Relaxed point defects in ScNbO4 (P2/c)

Each is one defect in a periodic cell, named by the atoms that it adds and removes. Nearby atoms may have rearranged, and its site needn't be the most stable one. Unless it was free, the lattice is the bulk crystal's, which may come from another functional.

Ge in place of one Sc atom (GeNb16O64Sc15, charge +1), relaxed in r2SCAN:
96
Lattice="9.6426 -5.6885 -0.0158 -9.6426 -5.6885 0.0158 0.1735 -5.6885 -10.1837" pbc="T T T"
O -3.306 -14.811 -9.872
O -3.32 -9.092 -9.863
O 1.499 -9.086 -9.87
O 1.376 -14.916 -9.746
O -3.502 -11.994 -9.719
O 1.287 -12.003 -9.724
O 6.116 -11.998 -9.739
O 1.246 -6.233 -9.657
Nb -2.214 -13.16 -8.961
Ge 0.152 -16.101 -8.912
Nb 2.52 -13.16 -8.863
Sc -4.668 -10.327 -8.902
Sc 0.153 -10.322 -8.913
Sc 4.972 -10.329 -8.921
Nb -2.254 -7.455 -8.914
Nb 2.559 -7.455 -8.909
O -0.941 -6.233 -8.167
O -1.073 -14.915 -8.079
O -5.811 -11.999 -8.085
O -0.981 -12.004 -8.1
O 3.808 -11.995 -8.104
O -1.195 -9.086 -7.954
O 3.624 -9.092 -7.962
O -6.034 -9.123 -7.936
O 6.379 -7.97 -7.356
O 1.483 -13.598 -7.262
O -3.335 -7.919 -7.318
O 1.482 -7.916 -7.312
O 1.176 -4.98 -7.326
O -3.558 -10.752 -7.176
O 6.1 -10.758 -7.199
O 1.261 -10.73 -7.183
Sc 0.107 -12.389 -6.352
Nb -7.132 -9.602 -6.358
Nb -2.301 -9.585 -6.363
Nb 2.53 -9.583 -6.367
Nb 7.372 -9.596 -6.41
Sc 4.959 -6.76 -6.389
Sc -4.717 -6.732 -6.356
Sc 0.096 -6.727 -6.377
O -5.875 -10.778 -5.56
O 3.787 -10.757 -5.563
O -1.018 -5.068 -5.577
O -1.042 -10.745 -5.54
O -6.076 -7.972 -5.415
O 3.593 -7.953 -5.394
O -1.251 -7.933 -5.411
O 8.408 -7.948 -5.435
O 6.28 -9.161 -4.818
O -8.211 -9.142 -4.763
O -3.399 -9.137 -4.773
O 1.429 -9.125 -4.775
O 1.234 -6.306 -4.679
O 6.039 -6.337 -4.653
O 1.215 -12.002 -4.617
O -3.616 -6.328 -4.62
Sc -4.756 -10.364 -3.813
Sc 0.069 -10.34 -3.812
Sc 4.887 -10.332 -3.828
Nb -7.159 -7.486 -3.811
Nb -2.35 -7.486 -3.812
Nb 2.462 -7.487 -3.822
Nb 7.312 -7.487 -3.833
Sc 0.063 -4.652 -3.828
O -1.102 -11.995 -2.961
O -5.894 -6.328 -3.004
O -1.082 -6.314 -3.023
O 3.736 -6.337 -3.003
O -6.113 -9.138 -2.852
O -1.301 -9.143 -2.861
O -1.298 -3.437 -2.866
O 3.493 -9.161 -2.838
O 6.181 -7.952 -2.261
O -3.434 -7.971 -2.208
O 1.367 -7.949 -2.22
O 1.383 -2.244 -2.229
O 1.15 -10.756 -2.063
O -3.655 -5.068 -2.077
O 1.173 -5.056 -2.1
O 6.006 -5.089 -2.081
Nb -2.38 -9.602 -1.265
Sc 4.814 -6.76 -1.266
Sc -4.793 -6.731 -1.265
Sc 0.026 -6.701 -1.286
Nb -2.399 -3.894 -1.273
Nb 2.432 -3.897 -1.276
Sc 0.037 -1.039 -1.261
Nb 2.401 -9.596 -1.243
O 3.689 -5.064 -0.463
O -1.129 -5.042 -0.459
O -1.352 -7.909 -0.378
O -5.968 -5.07 -0.44
O -1.045 -10.67 -0.314
O 3.396 -7.97 -0.298
O -1.351 -2.227 -0.327
O 3.467 -2.231 -0.322

Ge in place of one Sc atom (GeNb16O64Sc15, atomic moments summing to 0.9 μB), loosely relaxed in r2SCAN:
96
Lattice="9.6426 -5.6885 -0.0158 -9.6426 -5.6885 0.0158 0.1735 -5.6885 -10.1837" pbc="T T T"
O -3.294 -14.818 -9.859
O -3.308 -9.101 -9.865
O 1.508 -9.103 -9.863
O 1.403 -14.921 -9.756
O -3.498 -12.001 -9.719
O 1.294 -12.018 -9.721
O 6.126 -11.989 -9.731
O 1.254 -6.244 -9.669
Ge 0.159 -16.113 -8.91
Nb -2.222 -13.169 -8.947
Nb 2.542 -13.17 -8.874
Sc -4.656 -10.329 -8.904
Sc 0.161 -10.331 -8.912
Sc 4.976 -10.33 -8.918
Nb -2.24 -7.46 -8.917
Nb 2.562 -7.461 -8.905
O -0.932 -6.245 -8.152
O -1.084 -14.922 -8.064
O -5.804 -11.991 -8.09
O -0.974 -12.019 -8.1
O 3.819 -12.003 -8.103
O -1.188 -9.104 -7.96
O 3.627 -9.103 -7.958
O -6.031 -9.132 -7.946
O 1.488 -13.604 -7.271
O 6.364 -7.957 -7.348
O -3.335 -7.926 -7.314
O 1.479 -7.92 -7.307
O 1.188 -4.999 -7.296
O -3.551 -10.752 -7.177
O 6.101 -10.754 -7.2
O 1.267 -10.735 -7.183
Sc 0.117 -12.394 -6.352
Nb -7.126 -9.597 -6.358
Nb -2.297 -9.577 -6.367
Nb 2.534 -9.583 -6.365
Nb 7.388 -9.594 -6.42
Sc -4.702 -6.729 -6.355
Sc 0.108 -6.716 -6.367
Sc 4.954 -6.748 -6.391
O -5.863 -10.773 -5.556
O 3.793 -10.752 -5.561
O -1.034 -10.742 -5.55
O -1.011 -5.066 -5.554
O -6.061 -7.96 -5.407
O -1.249 -7.929 -5.414
O 3.595 -7.949 -5.4
O 8.415 -7.948 -5.445
O 6.285 -9.155 -4.803
O -8.208 -9.137 -4.759
O -3.39 -9.137 -4.768
O 1.429 -9.128 -4.775
O 1.24 -6.319 -4.654
O 6.043 -6.332 -4.655
O 1.225 -12.003 -4.624
O -3.606 -6.322 -4.62
Sc -4.747 -10.358 -3.811
Sc 0.072 -10.342 -3.815
Sc 4.895 -10.32 -3.826
Nb -7.149 -7.483 -3.811
Nb -2.348 -7.483 -3.81
Nb 2.483 -7.499 -3.808
Nb 7.306 -7.498 -3.845
Sc 0.077 -4.655 -3.823
O -1.092 -12.008 -2.985
O -5.889 -6.324 -3.002
O -1.077 -6.317 -3.013
O 3.747 -6.333 -3
O 3.503 -9.157 -2.852
O -6.107 -9.138 -2.855
O -1.29 -9.138 -2.863
O -1.284 -3.441 -2.865
O 6.192 -7.951 -2.255
O -3.437 -7.962 -2.216
O 1.373 -7.948 -2.208
O 1.395 -2.241 -2.224
O 1.158 -10.753 -2.082
O -3.645 -5.064 -2.076
O 1.181 -5.055 -2.086
O 6.009 -5.084 -2.081
Nb -2.369 -9.597 -1.261
Sc -4.792 -6.73 -1.266
Sc 0.03 -6.707 -1.284
Sc 4.837 -6.748 -1.262
Nb -2.386 -3.894 -1.274
Nb 2.445 -3.889 -1.27
Sc 0.04 -1.027 -1.269
Nb 2.402 -9.593 -1.231
O 3.698 -5.064 -0.461
O -1.121 -5.047 -0.455
O -1.342 -7.915 -0.366
O -5.953 -5.066 -0.438
O -1.043 -10.69 -0.34
O 3.428 -7.957 -0.304
O -1.332 -2.232 -0.332
O 3.482 -2.237 -0.326

Ge in place of one Sc atom (GeNb40O160Sc39, charge -1), relaxed in r2SCAN:
240
Lattice="-14.5506 0 5.1156 -9.5558 -11.3769 -5.0761 9.5558 -11.3769 5.0761" pbc="T T T"
Nb -7.167 -13.169 -3.804
Ge -9.573 -10.345 -3.807
O -10.747 -12.032 -2.959
O -5.896 -12.004 -3.001
O -6.11 -9.127 -2.867
O -6.11 -14.823 -2.849
O -10.976 -9.074 -2.788
O -8.267 -13.644 -2.215
O -8.25 -7.944 -2.217
O -13.307 -10.754 -2.059
O -8.432 -10.797 -2.008
Sc -4.795 -18.107 -1.259
Nb -12.039 -15.283 -1.254
Nb -7.211 -15.283 -1.263
Nb -2.387 -15.282 -1.268
Sc -9.619 -12.411 -1.254
Sc -4.804 -12.414 -1.267
Nb -7.207 -9.587 -1.266
Sc -9.624 -6.749 -1.266
Sc -4.803 -6.732 -1.271
Nb -2.388 -3.907 -1.267
Sc -14.438 -12.421 -1.25
Nb -12.042 -9.587 -1.242
O -1.124 -16.442 -0.46
O -1.124 -10.756 -0.456
O -1.127 -5.072 -0.455
O -10.769 -16.443 -0.444
O -5.948 -16.443 -0.448
O -20.395 -10.755 -0.433
O -15.593 -10.755 -0.429
O -10.776 -10.757 -0.422
O -5.927 -10.75 -0.446
O -5.948 -5.064 -0.449
O -6.159 -19.321 -0.309
O -1.344 -19.323 -0.31
O -15.801 -13.633 -0.292
O -10.982 -13.639 -0.295
O -6.158 -13.631 -0.31
O -1.336 -13.632 -0.315
O -15.804 -7.941 -0.291
O -10.983 -7.937 -0.278
O -6.142 -7.934 -0.29
O -1.334 -7.944 -0.315
O -1.331 -2.269 -0.315
O -3.484 -20.506 0.339
O -13.129 -14.815 0.345
O -8.301 -14.815 0.333
O -3.481 -14.814 0.325
O -17.941 -9.126 0.35
O -8.302 -9.118 0.341
O -3.477 -9.127 0.323
O -3.489 -3.448 0.319
O -13.139 -9.111 0.368
O -8.516 -17.691 0.471
O -3.703 -17.692 0.471
O -22.959 -12.029 0.469
O -18.153 -12.007 0.486
O -13.34 -12.004 0.485
O -8.523 -12.013 0.498
O -3.691 -12.004 0.463
O -13.34 -6.303 0.488
O -8.518 -6.315 0.468
O -3.693 -6.316 0.463
Sc -4.84 -21.716 1.287
Nb -7.252 -18.852 1.284
Nb -2.439 -18.862 1.296
Sc -14.483 -16.029 1.299
Sc -9.666 -16.019 1.283
Sc -4.842 -16.028 1.279
Sc -0.021 -16.028 1.273
Nb -16.893 -13.166 1.302
Nb -12.072 -13.163 1.293
Nb -7.248 -13.165 1.286
Nb -2.432 -13.163 1.276
Nb 2.39 -13.164 1.27
Sc -19.308 -10.339 1.299
Sc -14.485 -10.335 1.299
Sc -9.666 -10.33 1.286
Sc -4.845 -10.333 1.276
Sc -0.021 -10.336 1.273
Nb -16.896 -7.474 1.302
Nb -12.084 -7.471 1.301
Nb -7.254 -7.474 1.283
Nb -2.432 -7.477 1.275
Nb 2.39 -7.476 1.272
Sc -9.666 -4.653 1.286
Sc -4.843 -4.651 1.283
Sc -0.021 -4.648 1.273
Nb -7.254 -1.789 1.283
Nb -2.433 -1.794 1.274
O -15.632 -17.691 2.117
O -10.809 -17.681 2.098
O -6 -17.685 2.101
O -1.176 -17.679 2.09
O 3.661 -17.692 2.075
O -15.633 -12.006 2.116
O -10.817 -12.002 2.113
O -5.988 -12.002 2.099
O -1.168 -12.003 2.088
O 3.648 -12.004 2.083
O -15.632 -6.314 2.115
O -10.813 -6.312 2.111
O -5.992 -6.311 2.101
O -1.168 -6.318 2.087
O 3.651 -6.315 2.084
O -5.995 -0.63 2.1
O -11.01 -20.489 2.217
O -6.208 -20.504 2.235
O -11.022 -14.812 2.247
O -6.197 -14.814 2.24
O -1.379 -14.812 2.231
O 3.438 -14.815 2.221
O -6.2 -9.124 2.241
O -1.381 -9.127 2.226
O 3.435 -9.127 2.223
O -1.389 -3.456 2.23
O -11.019 -3.438 2.241
O -6.204 -3.44 2.236
O -15.843 -14.817 2.255
O -15.842 -9.124 2.256
O -11.023 -9.121 2.257
O -13.166 -19.315 2.868
O -8.345 -19.318 2.877
O -3.567 -19.302 2.883
O -17.989 -13.63 2.894
O -13.169 -13.632 2.887
O -8.346 -13.629 2.881
O -3.525 -13.628 2.868
O 1.293 -13.633 2.862
O -17.988 -7.944 2.895
O -13.169 -7.941 2.901
O -8.347 -7.941 2.879
O -3.527 -7.944 2.865
O 1.293 -7.943 2.862
O -8.347 -2.256 2.877
O -3.537 -2.267 2.873
O -8.555 -22.132 3.014
O -18.201 -16.44 3.034
O -13.379 -16.444 3.028
O -8.556 -16.433 3.01
O -3.743 -16.433 3.014
O 1.081 -16.442 3.005
O -18.194 -10.755 3.03
O -13.381 -10.755 3.031
O -8.561 -10.751 3.022
O -3.735 -10.755 3.007
O 1.082 -10.756 3.002
O -18.201 -5.066 3.033
O -13.379 -5.065 3.03
O -8.558 -5.066 3.017
O -3.741 -5.073 3.011
O 1.084 -5.071 3.002
Nb -12.106 -20.966 3.827
Nb -7.297 -20.971 3.831
Sc -14.527 -18.124 3.85
Sc -9.697 -18.096 3.825
Sc -4.895 -18.096 3.836
Nb -12.12 -15.28 3.837
Nb -7.296 -15.275 3.831
Nb -2.473 -15.28 3.824
Nb 2.344 -15.283 3.814
Sc -14.527 -12.423 3.843
Sc -9.707 -12.42 3.835
Sc -4.885 -12.419 3.826
Sc -0.065 -12.423 3.819
Sc 4.762 -12.414 3.813
Nb -16.937 -9.595 3.846
Nb -12.118 -9.594 3.843
Nb -7.297 -9.59 3.831
Nb -2.476 -9.594 3.819
Nb 2.344 -9.594 3.816
Nb 7.165 -9.587 3.811
Sc -14.529 -6.731 3.845
Sc -9.706 -6.735 3.836
Sc -4.887 -6.735 3.826
Sc -0.064 -6.731 3.817
Nb -12.11 -3.905 3.84
Nb -7.297 -3.905 3.831
Sc -9.71 -1.046 3.836
O 8.391 -10.799 4.548
O -10.851 -16.433 4.647
O -1.214 -16.444 4.633
O -6.031 -10.751 4.64
O -1.212 -10.755 4.631
O 3.602 -10.755 4.632
O -6.035 -5.065 4.645
O -6.037 -16.433 4.652
O -10.858 -10.756 4.655
O -10.852 -5.072 4.651
O -11.027 -19.302 4.777
O -11.067 -13.629 4.794
O -6.247 -13.629 4.78
O -1.422 -13.632 4.774
O 3.396 -13.63 4.767
O -11.065 -7.944 4.798
O -6.246 -7.94 4.782
O -1.424 -7.941 4.762
O -11.057 -2.266 4.788
O -13.166 -20.462 5.383
O -13.214 -14.813 5.43
O -8.396 -14.813 5.421
O -3.57 -14.812 5.414
O 1.25 -14.817 5.407
O -13.212 -9.127 5.436
O -8.393 -9.123 5.421
O -3.571 -9.122 5.406
O 1.249 -9.123 5.405
O -13.205 -3.453 5.431
O -8.389 -3.439 5.425
O -3.775 -12.002 5.548
O 1.041 -12.006 5.545
O 5.853 -12.004 5.546
O -13.419 -17.683 5.572
O -8.593 -17.685 5.561
O -13.424 -12.004 5.574
O -8.605 -12.001 5.563
O -13.424 -6.318 5.575
O -8.601 -6.311 5.561
O -3.78 -6.313 5.552
Nb -12.152 -18.862 6.365
Sc -9.751 -16.028 6.382
Sc -4.926 -16.019 6.379
Nb -7.345 -13.166 6.375
Nb -2.519 -13.164 6.368
Sc -9.748 -10.333 6.385
Sc -4.927 -10.33 6.376
Sc -0.108 -10.335 6.362
Nb -7.339 -7.474 6.379
Nb -2.51 -7.472 6.363
Sc -9.751 -4.65 6.379
O -6.068 -12.014 7.162
O -1.252 -12.005 7.176
O -6.292 -14.815 7.329
O -6.291 -9.118 7.32
O -8.434 -13.631 7.972
O -3.61 -13.639 7.956
O -8.449 -7.933 7.955
O -3.816 -10.758 8.085
O -8.666 -10.749 8.108
Sc -4.975 -12.416 8.914
